Relaxed structures from a DFT study of a free-standing (001) film of 5 cation layers cut from tetragonal (P42/nmc) ZrO2; indexed on a 3.6 × 3.6 × 5.2 Å cell, bare

They can include metastable forms, forms that only their symmetry keeps from distorting, and reference structures, such as a clean host or a free molecule. Many lattices were held, and may come from another functional. Learned potentials proposed many of the starting structures, and made any amorphous part.

A film (20 O and 10 Zr atoms), relaxed in r2SCAN+rVV10:
30
Lattice="5.0837 0 0 0 5.0837 0 0 0 26.4" pbc="T T F"
O 1.208 1.281 6.979
O 3.75 3.823 6.979
Zr 2.479 0.01 7.917
Zr 5.021 2.552 7.917
O 3.75 1.281 8.851
O 1.208 3.823 8.851
O 1.209 1.281 9.598
O 3.751 3.822 9.598
Zr 5.021 0.009 10.566
Zr 2.479 2.551 10.566
O 3.754 1.284 11.557
O 1.212 3.826 11.557
O 1.214 1.286 12.204
O 3.755 3.828 12.204
Zr 2.489 0.02 13.2
Zr 5.031 2.561 13.2
O 3.757 1.292 14.196
O 1.216 3.834 14.196
O 1.216 1.293 14.842
O 3.758 3.835 14.842
Zr 5.029 0.022 15.833
Zr 2.487 2.563 15.833
O 3.76 1.295 16.801
O 1.218 3.837 16.801
O 1.221 1.298 17.55
O 3.763 3.84 17.55
Zr 2.497 0.032 18.483
Zr 5.039 2.573 18.483
O 3.768 1.301 19.421
O 1.226 3.843 19.421
